Relaxed point defects in Rb3SmP2S8 (P21)

Each is one defect in a periodic cell, named by the atoms that it adds and removes. Nearby atoms may have rearranged, and its site needn't be the most stable one. Unless it was free, the lattice is the bulk crystal's, which may come from another functional.

Rb in place of one S atom (P8Rb13S31Sm4, charge -1), loosely relaxed in r2SCAN+rVV10:
56
Lattice="9.62 -6.7572 0.1078 -9.62 -6.7572 -0.1078 0.0047 -6.7572 -11.3763" pbc="T T T"
S -7.708 -14.02 -11.165
S -4.551 -12.905 -10.864
S 5.462 -12.972 -10.822
S 2.209 -13.559 -10.716
Rb 1.18 -17.296 -10.634
Rb 1.18 -10.316 -10.517
P -6.224 -13.477 -9.676
P 3.884 -13.28 -9.563
Sm -4.052 -10.296 -9.475
Sm 5.943 -10.203 -9.474
S -1.654 -8.424 -9.054
S -1.585 -11.722 -8.99
S -1.344 -15.308 -8.778
S 8.09 -11.877 -8.668
S 3.693 -11.59 -8.466
S 4.024 -8.389 -8.481
S 4.037 -14.897 -8.363
S -5.899 -11.233 -7.864
P -1.313 -10.01 -7.846
Rb 0.926 -13.046 -7.659
Rb 1.03 -6.75 -7.46
P 8.226 -10.23 -7.372
S 0.535 -9.955 -7.039
Rb 1.519 -16.105 -6.614
Rb -3.472 -13.446 -6.635
S -2.856 -10.066 -6.536
S 6.33 -10.127 -6.521
Rb -3.352 -6.745 -6.397
S 2.995 -13.554 -5.068
Rb 3.3 -10.126 -5.017
S -0.438 -13.64 -4.75
Rb -5.703 -10.302 -4.722
S 2.947 -6.771 -4.684
S -0.499 -6.684 -4.497
Rb -0.853 -10.21 -3.995
Rb -1.159 -3.466 -3.934
P 1.368 -13.634 -3.845
P 1.262 -6.741 -3.538
S -3.633 -8.418 -2.991
S 5.766 -8.427 -2.987
S -8.052 -8.643 -2.937
S -4.214 -4.951 -2.945
S -3.737 -11.813 -2.786
S 1.552 -12.04 -2.565
S 1.415 -8.413 -2.358
S 1.528 -5.108 -2.333
P -3.706 -10.043 -1.752
Sm -5.882 -7.034 -1.761
P 5.643 -10.025 -1.709
Sm 3.789 -6.891 -1.669
Rb 8.381 -6.923 -0.922
Rb -1.431 -6.713 -0.865
S -2.319 -3.417 -0.673
S -2.048 -10.059 -0.57
S -5.355 -9.735 -0.594
S 4.087 -9.55 -0.456

Rb in place of one S atom (P8Rb13S31Sm4, charge +2, atomic moments summing to 0.6 μB), loosely relaxed in r2SCAN+rVV10:
56
Lattice="9.62 -6.7572 0.1078 -9.62 -6.7572 -0.1078 0.0047 -6.7572 -11.3763" pbc="T T T"
Rb 1.059 -17.012 -10.94
S -4.209 -13.008 -10.92
S -7.462 -13.543 -10.831
S 2.192 -13.55 -10.651
S 5.466 -13.02 -10.743
Rb 1.19 -10.14 -10.488
P -5.788 -13.375 -9.679
Sm -3.847 -10.23 -9.738
P 3.869 -13.357 -9.51
Sm 5.808 -10.269 -9.534
S -1.582 -11.756 -9.021
S -1.659 -8.448 -9.047
S -1.421 -15.242 -8.75
S 8.153 -11.832 -8.618
S -5.928 -11.73 -8.462
S 4.104 -15.015 -8.356
S 4.06 -8.281 -8.419
S 3.758 -11.714 -8.307
P -1.379 -10.074 -7.838
Rb 0.912 -13.116 -7.524
P 8.003 -10.145 -7.492
Rb 0.979 -6.94 -7.502
Rb 1.5 -16.42 -6.878
S 0.411 -10.031 -6.932
S -3.029 -10.129 -6.641
Rb -3.425 -13.455 -6.394
S 6.307 -10.125 -6.424
Rb -3.384 -6.776 -6.298
Rb 3.216 -10.143 -4.958
S 2.945 -13.75 -4.918
S 2.975 -6.683 -4.814
S -0.473 -13.746 -4.644
Rb -5.847 -10.244 -4.583
S -0.459 -6.598 -4.57
Rb -0.95 -10.199 -3.985
Rb -1.059 -3.448 -3.838
P 1.303 -13.675 -3.708
P 1.312 -6.69 -3.636
S -3.669 -8.387 -2.956
S 5.717 -8.409 -3.034
S -4.164 -4.953 -3.005
S -3.798 -11.784 -2.746
S 1.541 -11.986 -2.564
S -8.101 -8.532 -2.562
S 1.477 -8.401 -2.5
S 1.595 -5.106 -2.358
P 5.633 -10.013 -1.784
Sm -5.863 -6.926 -1.79
P -3.774 -10.012 -1.725
Sm 3.765 -6.888 -1.647
Rb 8.331 -6.848 -0.967
Rb -1.26 -6.678 -1.025
S -2.307 -3.366 -0.741
S -5.428 -9.705 -0.56
S -2.134 -10.034 -0.515
S 4.078 -9.642 -0.499

Rb in place of one Sm atom (P8Rb13S32Sm3, charge -2), loosely relaxed in r2SCAN+rVV10:
56
Lattice="9.62 -6.7572 0.1078 -9.62 -6.7572 -0.1078 0.0047 -6.7572 -11.3763" pbc="T T T"
S 5.514 -13.16 -10.737
S 2.247 -13.489 -10.64
S -4.072 -13.045 -10.553
Rb 1.284 -16.907 -10.487
S -7.488 -13.412 -10.471
Rb 1.316 -9.982 -10.488
Sm -3.754 -10.313 -9.683
Sm 5.861 -10.253 -9.631
P 3.925 -13.428 -9.483
P -5.755 -13.371 -9.448
S -1.545 -15.254 -9.066
S -1.357 -11.719 -9.061
S -1.54 -8.425 -9.033
S 8.148 -11.81 -8.889
S 4.039 -15.132 -8.38
S 3.872 -11.793 -8.271
S 4.034 -8.377 -8.297
S -5.763 -11.743 -8.188
P -1.202 -10.062 -7.856
P -1.256 -16.879 -7.841
Rb 0.901 -13.509 -7.539
Rb 0.933 -6.714 -7.326
S 0.557 -16.836 -6.994
S 0.594 -10.026 -6.972
S -2.882 -10.145 -6.697
Rb -3.322 -13.516 -6.498
S 6.709 -10.155 -6.546
Rb -3.402 -6.766 -6.36
S 2.761 -13.512 -4.928
Rb -6.33 -10.084 -4.883
Rb 3.29 -10.18 -4.813
S 2.924 -6.785 -4.681
S -0.632 -13.488 -4.644
S -0.532 -6.71 -4.417
Rb -0.966 -10.154 -4.057
Rb -0.944 -3.363 -4.047
P 1.152 -13.502 -3.662
P 1.257 -6.746 -3.509
S -3.697 -8.548 -3.182
S -3.794 -4.84 -3.118
S -3.983 -11.827 -2.992
S 5.855 -8.304 -2.936
S -8.354 -8.426 -2.606
S 1.285 -11.817 -2.507
S 1.438 -8.417 -2.327
S 1.523 -5.113 -2.305
P -3.837 -10.093 -1.916
P 5.832 -10.005 -1.807
Rb -5.812 -6.753 -1.735
Sm 3.789 -6.869 -1.639
Rb -1.464 -6.747 -1.1
Rb 8.321 -6.744 -0.99
S -2.174 -10.164 -0.72
S -2.163 -3.335 -0.682
S -5.416 -9.93 -0.625
S 4.214 -9.738 -0.543

Rb in place of one Sm atom (P8Rb13S32Sm3, charge -1, atomic moments summing to 0.6 μB), loosely relaxed in r2SCAN+rVV10:
56
Lattice="9.62 -6.7572 0.1078 -9.62 -6.7572 -0.1078 0.0047 -6.7572 -11.3763" pbc="T T T"
S 5.513 -13.163 -10.725
S 2.249 -13.474 -10.648
Rb 1.3 -16.878 -10.463
S -7.488 -13.392 -10.472
S -4.073 -13.051 -10.537
Rb 1.336 -9.982 -10.461
Sm -3.778 -10.304 -9.687
Sm 5.843 -10.259 -9.633
P 3.918 -13.428 -9.478
P -5.762 -13.37 -9.437
S -1.565 -15.258 -9.073
S -1.379 -11.718 -9.071
S -1.55 -8.431 -9.039
S 8.144 -11.807 -8.895
S 4.02 -15.135 -8.376
S 3.868 -11.799 -8.256
S 4.012 -8.385 -8.303
S -5.768 -11.744 -8.176
P -1.204 -10.067 -7.862
P -1.257 -16.877 -7.847
Rb 0.9 -13.512 -7.585
Rb 0.927 -6.713 -7.321
S 0.552 -16.823 -6.997
S 0.591 -10.041 -6.982
S -2.883 -10.154 -6.703
S 6.705 -10.148 -6.555
Rb -3.351 -13.525 -6.504
Rb -3.389 -6.767 -6.367
S 2.739 -13.516 -4.911
Rb -6.315 -10.121 -4.92
Rb 3.311 -10.154 -4.84
S 2.933 -6.783 -4.668
S -0.621 -13.494 -4.638
S -0.528 -6.718 -4.412
Rb -0.958 -10.115 -4.066
Rb -0.941 -3.401 -4.06
P 1.146 -13.5 -3.637
P 1.259 -6.747 -3.503
S -3.697 -8.547 -3.192
S -3.775 -4.848 -3.109
S -3.941 -11.836 -3.004
S 5.875 -8.302 -2.947
S -8.372 -8.431 -2.61
S 1.266 -11.815 -2.501
S 1.448 -8.415 -2.32
S 1.522 -5.111 -2.301
P -3.831 -10.098 -1.931
P 5.843 -9.998 -1.814
Rb -5.797 -6.751 -1.719
Sm 3.797 -6.851 -1.639
Rb -1.444 -6.746 -1.075
Rb 8.332 -6.736 -0.904
S -2.175 -10.155 -0.724
S -5.423 -9.955 -0.656
S -2.155 -3.325 -0.684
S 4.215 -9.738 -0.567

Sm in place of one S atom (P8Rb12S31Sm5, charge +1), loosely relaxed in r2SCAN+rVV10:
56
Lattice="9.62 -6.7572 0.1078 -9.62 -6.7572 -0.1078 0.0047 -6.7572 -11.3763" pbc="T T T"
S -7.311 -13.376 -10.873
S -4.072 -13.137 -10.95
S 2.207 -13.575 -10.716
S 5.483 -13.343 -10.656
Rb 1.303 -16.854 -10.416
Rb 1.058 -10.406 -10.317
Sm -3.726 -10.234 -9.75
P -5.658 -13.368 -9.646
P 3.813 -13.555 -9.472
Sm 5.912 -10.702 -9.326
S -1.558 -15.435 -9.053
S 8.349 -11.978 -8.885
S -1.57 -11.893 -8.941
S -1.554 -8.58 -8.944
S 4.025 -8.502 -8.713
S 3.93 -15.276 -8.398
S -5.661 -11.858 -8.331
S 3.722 -11.973 -8.177
P -1.156 -17.027 -7.825
P -1.334 -10.23 -7.726
Rb 0.846 -13.614 -7.4
Rb 1.014 -6.9 -7.422
S 0.642 -16.933 -6.96
S 0.462 -10.24 -6.842
S -2.997 -10.248 -6.564
Rb -3.302 -13.667 -6.476
S 6.805 -10.367 -6.504
Rb -3.362 -6.922 -6.32
Rb -6.268 -9.995 -5.071
Rb 3.357 -9.963 -5
S 3.003 -6.632 -4.803
S 2.863 -13.257 -4.733
S -0.451 -6.605 -4.471
S -0.555 -13.533 -4.372
Rb -0.74 -3.293 -3.954
Rb -1.092 -9.952 -3.874
P 1.355 -6.648 -3.612
P 1.232 -13.373 -3.513
S -3.797 -11.857 -3.19
S -3.626 -4.849 -3.188
S -4.187 -8.359 -2.954
S 5.858 -8.3 -2.994
S 1.308 -11.64 -2.398
S 1.581 -8.32 -2.439
S -7.984 -8.241 -2.369
S 1.651 -5.001 -2.369
P -4.262 -10.325 -1.966
Sm -5.838 -6.066 -2.019
P 5.897 -9.976 -1.861
Sm 3.831 -6.714 -1.707
Rb -1.249 -6.77 -1.098
Rb 8.349 -6.629 -0.841
S 4.201 -10.013 -0.689
S -2.117 -3.237 -0.717
S -2.743 -9.94 -0.561
Sm -5.508 -8.724 -0.369

Sm in place of one S atom (P8Rb12S31Sm5, charge +3), loosely relaxed in r2SCAN+rVV10:
56
Lattice="9.62 -6.7572 0.1078 -9.62 -6.7572 -0.1078 0.0047 -6.7572 -11.3763" pbc="T T T"
S -7.153 -14.167 -11.16
S -4.042 -13.162 -10.999
S 5.52 -13.149 -10.843
S 2.287 -13.243 -10.719
Rb 1.309 -16.732 -10.43
P -5.632 -13.648 -9.821
Sm -3.768 -10.414 -9.745
Sm 6.073 -10.441 -9.562
Rb 1.329 -10.24 -9.628
P 3.962 -13.421 -9.546
S -1.451 -15.298 -9.052
S -1.491 -11.885 -8.891
S 8.363 -11.875 -8.928
S -1.615 -8.588 -8.943
S -6.049 -11.958 -8.774
S 3.974 -15.202 -8.575
S 4.203 -8.49 -8.49
S 4.004 -11.886 -8.215
P -1.131 -16.933 -7.851
P -1.411 -10.201 -7.694
Rb 1.007 -13.555 -7.43
Rb 0.974 -6.845 -7.386
S 0.646 -16.88 -6.955
S -3.164 -10.282 -6.651
S 6.783 -10.279 -6.625
S 0.299 -10.134 -6.642
Rb -3.288 -13.646 -6.505
Rb -3.274 -6.855 -6.516
Rb -6.183 -9.957 -5.478
Rb 3.413 -9.927 -5.103
S -0.547 -13.28 -4.555
S 2.962 -13.224 -4.642
S 2.966 -6.588 -4.613
S -0.526 -6.643 -4.463
Rb -0.899 -3.32 -4.1
Rb -1.307 -10.006 -3.9
P 1.191 -13.237 -3.628
P 1.232 -6.719 -3.559
S -3.714 -4.825 -3.194
S 5.99 -8.256 -2.944
S -4.602 -11.482 -2.759
S -4.489 -8.419 -2.706
S -8.334 -8.302 -2.698
S 1.406 -8.415 -2.427
S 1.286 -11.676 -2.31
S 1.361 -5.087 -2.221
P 5.94 -9.966 -1.851
Sm -5.837 -6.019 -1.901
Sm 3.764 -7.084 -1.698
P -3.949 -10.008 -1.402
Sm 2.979 -3.114 -1.403
Rb -1.121 -6.747 -0.792
S -2.07 -10.13 -0.737
S 4.19 -9.974 -0.721
S -2.125 -3.341 -0.676
Rb 8.495 -6.837 -0.638

Sm in place of one S atom (P8Rb12S31Sm5, charge -1), loosely relaxed in r2SCAN+rVV10:
56
Lattice="9.62 -6.7572 0.1078 -9.62 -6.7572 -0.1078 0.0047 -6.7572 -11.3763" pbc="T T T"
Rb 0.962 -16.758 -11.086
S -4.004 -13.007 -11.004
S 5.547 -12.827 -10.817
S 2.305 -13.275 -10.673
S -7.319 -13.314 -10.649
Rb 1.176 -10.079 -10.374
Sm -3.763 -10.392 -9.66
P -5.51 -13.216 -9.613
Sm 5.943 -10.259 -9.552
P 4.012 -13.276 -9.408
S 3.253 -16.32 -9.022
S 8.315 -11.899 -8.997
S -1.31 -15.378 -8.872
S -1.443 -11.96 -8.879
S -1.756 -8.739 -8.697
S 4.278 -8.162 -8.37
S 3.851 -11.497 -8.312
P -1.137 -17.103 -7.798
Sm -6.58 -11.578 -7.622
Rb 1.197 -13.698 -7.515
P -1.171 -10.43 -7.449
Rb 0.579 -7.178 -7.447
S 0.875 -10.276 -7.122
S -4.262 -10.866 -6.846
S -9.058 -10.434 -6.777
Rb -3.748 -7.121 -6.609
S 6.807 -10.429 -6.543
Rb -2.999 -13.741 -6.395
Rb 3.482 -10.014 -5.134
S 2.833 -6.516 -5.083
S 3.019 -13.462 -4.703
S -0.42 -13.438 -4.526
Rb -6.296 -9.943 -4.489
S -0.577 -6.674 -4.391
Rb -0.921 -10.096 -4.146
Rb -0.952 -3.343 -3.859
P 1.305 -6.646 -3.705
P 1.328 -13.412 -3.57
S -3.77 -8.236 -3.091
S 5.864 -8.23 -3.046
S -4.031 -4.807 -3.046
S -3.953 -11.583 -2.904
S 1.719 -8.361 -2.661
S 1.581 -11.729 -2.436
S -8.156 -8.251 -2.386
S 1.603 -5.099 -2.384
P 5.793 -9.872 -1.815
P -3.825 -9.846 -1.84
Sm -5.814 -6.695 -1.728
Sm 3.852 -6.761 -1.561
Rb 8.311 -6.631 -0.96
Rb -1.045 -6.606 -0.869
S -2.15 -3.228 -0.754
S -2.129 -9.893 -0.724
S -5.398 -9.509 -0.572
S 4.258 -9.574 -0.512

Sm in place of one S atom (P8Rb12S31Sm5, charge -3), loosely relaxed in r2SCAN+rVV10:
56
Lattice="9.62 -6.7572 0.1078 -9.62 -6.7572 -0.1078 0.0047 -6.7572 -11.3763" pbc="T T T"
S 5.521 -12.753 -11.096
Rb 0.802 -16.829 -11.04
S -7.541 -13.751 -10.83
S 2.423 -13.632 -10.743
S -4.413 -12.743 -10.747
Rb 1.335 -10.38 -10.394
P 4.254 -13.656 -9.666
Sm -3.836 -9.988 -9.601
P -6 -13.339 -9.483
Sm 5.866 -10.318 -9.505
S 3.12 -16.717 -9.176
S -1.728 -15.138 -9.143
S -1.468 -11.722 -8.983
S 8.157 -11.745 -8.837
S -1.622 -8.47 -8.748
S 4.137 -8.301 -8.354
S 3.99 -12.1 -8.298
P -1.356 -16.724 -7.761
Rb 1.252 -14.236 -7.562
P -1.057 -10.212 -7.57
Rb 0.747 -6.908 -7.495
Sm -6.336 -11.507 -7.242
S 0.992 -10.145 -7.24
S -4.094 -10.276 -6.762
Rb -3.003 -13.495 -6.574
S 6.421 -10.14 -6.615
Rb -3.423 -6.879 -6.416
S -8.408 -10.532 -6.211
Rb 3.431 -10.068 -5.079
S 2.984 -6.69 -4.794
S 3.057 -13.451 -4.678
S -0.382 -13.36 -4.662
S -0.556 -6.662 -4.471
Rb -0.961 -10.069 -4.251
Rb -6.215 -9.864 -4.18
Rb -0.994 -3.311 -4.04
P 1.32 -13.391 -3.62
P 1.255 -6.675 -3.629
S 5.947 -8.237 -3.136
S -3.883 -11.572 -2.962
S -3.67 -8.159 -2.99
S -3.991 -4.825 -2.983
S 1.509 -8.406 -2.575
S 1.549 -11.723 -2.448
S -8.264 -8.226 -2.444
S 1.499 -5.128 -2.309
P -3.777 -9.863 -1.853
P 5.827 -9.827 -1.846
Sm 3.841 -6.849 -1.767
Sm -5.851 -6.717 -1.676
Rb -1.387 -6.584 -0.793
S -2.133 -9.972 -0.712
Rb 8.479 -6.664 -0.651
S -2.161 -3.183 -0.733
S -5.4 -9.48 -0.646
S 4.25 -9.484 -0.621

Sm in place of one S atom (P8Rb12S31Sm5, charge +2, atomic moments summing to 0.5 μB), loosely relaxed in r2SCAN+rVV10:
56
Lattice="9.62 -6.7572 0.1078 -9.62 -6.7572 -0.1078 0.0047 -6.7572 -11.3763" pbc="T T T"
S -7.156 -14.1 -11.138
S -4.036 -13.159 -10.983
S 5.481 -13.233 -10.793
S 2.22 -13.541 -10.634
Rb 1.281 -16.857 -10.411
Rb 1.32 -10.345 -9.856
P -5.63 -13.633 -9.801
Sm -3.754 -10.412 -9.744
Sm 5.99 -10.442 -9.617
P 3.919 -13.51 -9.501
S -1.502 -15.322 -9.05
S -1.587 -8.601 -8.967
S -1.485 -11.904 -8.915
S 8.273 -11.901 -8.911
S -6.003 -11.948 -8.72
S 4.193 -8.477 -8.47
S 4.056 -15.241 -8.448
S 3.932 -11.912 -8.241
P -1.203 -16.951 -7.847
P -1.356 -10.215 -7.729
Rb 0.983 -13.585 -7.4
Rb 0.974 -6.862 -7.421
S 0.588 -16.909 -6.959
S 0.39 -10.156 -6.739
S -3.077 -10.287 -6.633
S 6.727 -10.276 -6.599
Rb -3.3 -13.644 -6.496
Rb -3.275 -6.85 -6.498
Rb -6.169 -9.997 -5.501
Rb 3.362 -9.965 -5.056
S 2.939 -13.334 -4.605
S 2.978 -6.565 -4.646
S -0.574 -13.258 -4.545
S -0.499 -6.583 -4.461
Rb -0.906 -3.261 -4.077
Rb -1.213 -9.98 -3.924
P 1.159 -13.284 -3.585
P 1.266 -6.661 -3.559
S -3.727 -4.789 -3.198
S 5.916 -8.227 -2.932
S -4.457 -11.477 -2.793
S -4.295 -8.331 -2.761
S -8.47 -8.229 -2.506
S 1.325 -11.637 -2.361
S 1.427 -8.365 -2.436
S 1.402 -5.04 -2.207
Sm -5.823 -6.03 -1.918
P 5.903 -9.937 -1.843
Sm -6.483 -9.79 -1.583
Sm 3.74 -6.956 -1.648
P -3.885 -9.96 -1.443
Rb -1.176 -6.728 -0.903
S -2.013 -10.121 -0.726
S 4.174 -9.965 -0.696
Rb 8.394 -6.723 -0.674
S -2.14 -3.289 -0.691

Sm in place of one S atom (P8Rb12S31Sm5, charge -2, atomic moments summing to 0.6 μB), loosely relaxed in r2SCAN+rVV10:
56
Lattice="9.62 -6.7572 0.1078 -9.62 -6.7572 -0.1078 0.0047 -6.7572 -11.3763" pbc="T T T"
Rb 0.821 -16.785 -11.151
S 5.6 -12.735 -11.081
S -7.512 -13.701 -10.747
S 2.485 -13.484 -10.698
S -4.38 -12.749 -10.717
Rb 1.23 -10.289 -10.437
P 4.321 -13.597 -9.635
Sm -3.86 -10.012 -9.578
Sm 5.955 -10.315 -9.528
P -5.932 -13.35 -9.431
S 3.046 -16.537 -9.155
S -1.488 -15.249 -9.061
S -1.502 -11.792 -8.978
S 8.295 -11.841 -8.929
S -1.628 -8.573 -8.689
S 4.196 -8.336 -8.333
S 4.143 -12.045 -8.24
P -1.15 -16.919 -7.818
Rb 1.205 -13.845 -7.575
P -1.093 -10.332 -7.524
Rb 0.751 -7.104 -7.462
Sm -6.525 -11.397 -7.343
S 0.967 -10.295 -7.215
S -4.202 -10.46 -6.786
Rb -3.02 -13.557 -6.56
S -8.831 -10.429 -6.477
S 6.757 -10.236 -6.548
Rb -3.419 -6.979 -6.37
Rb 3.505 -10.046 -5.14
S 2.902 -6.55 -4.885
S 3.011 -13.458 -4.724
S -0.431 -13.387 -4.56
S -0.583 -6.677 -4.444
Rb -6.333 -9.896 -4.336
Rb -0.953 -10.094 -4.207
Rb -0.993 -3.317 -3.853
P 1.32 -13.395 -3.603
P 1.245 -6.669 -3.639
S 5.895 -8.242 -3.128
S -3.954 -11.534 -2.997
S -3.763 -8.173 -3.041
S -4.029 -4.814 -2.95
S 1.594 -8.405 -2.632
S 1.584 -11.723 -2.446
S -8.211 -8.229 -2.41
S 1.483 -5.135 -2.297
P -3.823 -9.846 -1.865
P 5.783 -9.814 -1.813
Sm 3.851 -6.787 -1.728
Sm -5.853 -6.713 -1.645
Rb -1.412 -6.564 -0.855
S -2.134 -9.93 -0.764
Rb 8.497 -6.643 -0.755
S -2.203 -3.154 -0.695
S -5.391 -9.482 -0.593
S 4.218 -9.457 -0.574

Sm in place of one Rb atom (P8Rb11S32Sm5, charge +2), loosely relaxed in r2SCAN+rVV10:
56
Lattice="9.62 -6.7572 0.1078 -9.62 -6.7572 -0.1078 0.0047 -6.7572 -11.3763" pbc="T T T"
S -4.223 -12.973 -10.821
S 5.438 -13.019 -10.753
S 2.159 -13.464 -10.663
Rb 1.248 -10.118 -10.456
Rb 1.276 -16.926 -10.436
S -7.506 -13.514 -10.303
Sm -3.762 -10.201 -9.67
P 3.854 -13.351 -9.507
Sm 5.885 -10.28 -9.543
P -5.662 -13.362 -9.402
S -1.359 -15.369 -8.958
S -1.488 -8.305 -8.991
S -1.334 -11.66 -8.926
S 8.171 -11.956 -8.813
S 4.011 -15.057 -8.405
S 3.752 -11.719 -8.29
S -5.652 -11.716 -8.217
S 4.285 -8.303 -8.243
P -1.202 -17.005 -7.761
P -1.214 -9.967 -7.79
Sm 0.516 -6.751 -7.465
Rb 1.01 -13.582 -7.34
S -8.998 -10.54 -7.032
S 0.61 -9.654 -6.952
S -2.848 -10.022 -6.601
S 6.773 -10.194 -6.477
Rb -3.19 -13.462 -6.349
Rb -3.619 -6.716 -6.248
S 2.61 -6.772 -5.546
Rb -6.171 -10.116 -5.085
Rb 3.46 -10.13 -5.061
S -0.565 -6.752 -4.77
S 2.944 -13.524 -4.624
S -0.486 -13.486 -4.397
P 1.325 -6.783 -3.968
Rb -0.931 -10.186 -3.909
Rb -0.936 -3.365 -3.904
P 1.281 -13.512 -3.454
S -3.861 -8.371 -3.026
S 5.757 -8.36 -2.983
S -4.044 -11.709 -2.894
S -4.124 -4.94 -2.907
S 1.64 -8.423 -2.788
S 1.663 -5.182 -2.74
S -8.154 -8.44 -2.381
S 1.538 -11.898 -2.204
P -3.903 -9.992 -1.798
P 5.684 -9.977 -1.736
Sm -5.9 -6.903 -1.654
Sm 3.748 -6.855 -1.605
Rb -1.286 -6.712 -1.17
Rb 8.27 -6.742 -0.924
S -2.206 -10.061 -0.661
S -2.243 -3.329 -0.697
S -5.46 -9.673 -0.497
S 4.136 -9.596 -0.442

Sm in place of one Rb atom (P8Rb11S32Sm5, charge +1, atomic moments summing to 0.5 μB), loosely relaxed in r2SCAN+rVV10:
56
Lattice="9.62 -6.7572 0.1078 -9.62 -6.7572 -0.1078 0.0047 -6.7572 -11.3763" pbc="T T T"
S -4.211 -12.994 -10.817
S 5.438 -13.013 -10.747
S 2.156 -13.468 -10.637
Rb 1.254 -10.119 -10.45
Rb 1.288 -16.929 -10.406
S -7.523 -13.521 -10.302
Sm -3.75 -10.239 -9.672
P 3.861 -13.359 -9.497
Sm 5.89 -10.267 -9.545
P -5.681 -13.379 -9.393
S -1.378 -15.343 -8.959
S -1.503 -8.35 -9.034
S 8.173 -11.92 -8.852
S -1.34 -11.692 -8.928
S 4.022 -15.07 -8.403
S 3.766 -11.726 -8.278
S -5.645 -11.722 -8.214
S 4.278 -8.326 -8.233
P -1.209 -16.993 -7.773
P -1.22 -9.98 -7.805
Sm 0.51 -6.754 -7.428
Rb 1.003 -13.577 -7.339
S -9.006 -10.489 -7.035
S 0.603 -9.703 -6.964
S -2.851 -10.043 -6.607
S 6.771 -10.189 -6.476
Rb -3.216 -13.467 -6.343
Rb -3.586 -6.724 -6.285
S 2.594 -6.754 -5.544
Rb -6.189 -10.128 -5.08
Rb 3.454 -10.096 -5.067
S -0.564 -6.746 -4.836
S 2.936 -13.508 -4.638
S -0.494 -13.475 -4.388
Rb -0.917 -10.142 -3.924
P 1.329 -6.77 -3.932
Rb -0.923 -3.397 -3.915
P 1.283 -13.503 -3.457
S -3.882 -8.363 -3.038
S 5.755 -8.359 -2.976
S -4.044 -11.707 -2.9
S -4.139 -4.939 -2.917
S 1.677 -8.428 -2.735
S 1.703 -5.164 -2.661
S -8.149 -8.434 -2.393
S 1.535 -11.891 -2.205
P -3.905 -9.987 -1.809
P 5.686 -9.981 -1.735
Sm -5.899 -6.888 -1.632
Sm 3.728 -6.849 -1.597
Rb -1.291 -6.708 -1.214
Rb 8.278 -6.742 -0.903
S -2.203 -10.047 -0.679
S -2.228 -3.342 -0.718
S -5.454 -9.659 -0.498
S 4.154 -9.614 -0.423

P in place of one S atom (P9Rb12S31Sm4, charge -1), loosely relaxed in r2SCAN+rVV10:
56
Lattice="9.62 -6.7572 0.1078 -9.62 -6.7572 -0.1078 0.0047 -6.7572 -11.3763" pbc="T T T"
S -4.168 -12.995 -10.9
S 5.501 -13.108 -10.754
S -7.41 -13.489 -10.733
S 2.231 -13.488 -10.636
Rb 1.252 -16.9 -10.427
Rb 1.254 -10.135 -10.375
Sm -3.764 -10.247 -9.714
Sm 5.847 -10.238 -9.691
P -5.716 -13.374 -9.61
P 3.917 -13.393 -9.49
S -1.545 -15.237 -9.029
S -1.475 -11.799 -8.982
S -1.542 -8.485 -9.024
S 8.148 -11.796 -8.88
S 4.061 -15.092 -8.377
S -5.784 -11.75 -8.372
S 4.11 -8.299 -8.38
S 3.867 -11.775 -8.26
P -1.277 -16.874 -7.815
P -1.268 -10.116 -7.807
Rb 0.958 -13.523 -7.437
Rb 0.948 -6.751 -7.434
S 0.531 -16.845 -6.937
S 0.532 -10.091 -6.925
S -2.926 -10.137 -6.625
S 6.703 -10.135 -6.499
Rb -3.327 -13.499 -6.408
Rb -3.328 -6.745 -6.426
Rb -6.272 -10.144 -4.975
Rb 3.322 -10.139 -4.916
S 2.927 -13.545 -4.751
S 2.921 -6.76 -4.777
S -0.527 -13.444 -4.481
S -0.53 -6.729 -4.454
Rb -0.956 -3.386 -3.959
Rb -0.938 -10.137 -3.934
P 1.262 -13.496 -3.57
P 1.274 -6.742 -3.577
S -3.769 -8.404 -3.137
S -3.959 -11.75 -3.033
S 5.767 -8.387 -2.996
S -4.095 -4.96 -2.955
S -8.203 -8.426 -2.511
S 1.516 -8.402 -2.386
S 1.537 -5.101 -2.369
S 1.564 -11.886 -2.341
P -3.914 -10.032 -1.86
P 5.702 -10.009 -1.762
Sm -5.845 -7.044 -1.768
Sm 3.793 -6.751 -1.655
Rb -1.305 -6.797 -1.022
Rb 8.319 -6.733 -0.937
S -2.157 -10.14 -0.763
S -2.219 -3.356 -0.739
P -5.53 -9.741 -0.608
S 4.157 -9.628 -0.469

P in place of one Sm atom (P9Rb12S32Sm3, charge +2), loosely relaxed in r2SCAN+rVV10:
56
Lattice="9.62 -6.7572 0.1078 -9.62 -6.7572 -0.1078 0.0047 -6.7572 -11.3763" pbc="T T T"
S -4.517 -13.296 -11.352
S -7.454 -13.975 -10.859
S 5.381 -12.928 -10.831
S 2.168 -13.527 -10.732
Rb 1.295 -16.828 -10.5
Rb 0.981 -10.422 -10.377
Sm -3.788 -9.974 -9.788
P -5.766 -13.474 -9.681
P 3.805 -13.303 -9.554
Sm 5.866 -10.297 -9.511
S -1.528 -15.262 -9.103
S -1.775 -11.823 -8.98
S 8.185 -11.817 -8.929
S -1.58 -8.464 -8.931
S -5.925 -11.716 -8.733
S 4.041 -14.968 -8.407
S 3.671 -11.676 -8.34
S 4.216 -8.216 -8.304
P -1.228 -16.878 -7.875
P -1.454 -10.163 -7.761
Rb 0.783 -13.521 -7.469
Rb 0.938 -6.843 -7.411
S 0.559 -16.849 -6.988
S 0.352 -10.246 -6.912
S -3.105 -10.113 -6.571
S 6.722 -10.145 -6.584
Rb -3.326 -6.704 -6.41
Rb -3.252 -13.498 -6.327
Rb -6.294 -10.252 -5.288
S 3.003 -13.667 -5.096
Rb 3.469 -10.188 -4.981
S 2.929 -6.855 -4.764
S -0.554 -6.732 -4.489
Rb -0.826 -3.299 -3.992
S -0.101 -13.218 -3.918
Rb -1.083 -10.011 -3.944
P 1.24 -6.805 -3.606
P 1.807 -13.577 -3.535
S -3.749 -4.776 -3.054
S -4.203 -11.475 -3.018
S 5.985 -8.172 -2.995
S -4.384 -8.065 -2.771
S -7.686 -8.54 -2.406
S 1.439 -8.485 -2.41
S 1.524 -5.166 -2.403
S 2.744 -12.383 -2.072
P 5.905 -9.874 -1.855
P -4.094 -9.896 -1.794
Sm 3.75 -6.916 -1.761
P -6.097 -7.518 -1.261
Rb -1.348 -6.585 -1.035
S -2.371 -9.894 -0.745
Rb 8.398 -6.67 -0.663
S -2.119 -3.175 -0.676
S 4.259 -9.583 -0.627
S -5.661 -9.713 -0.423
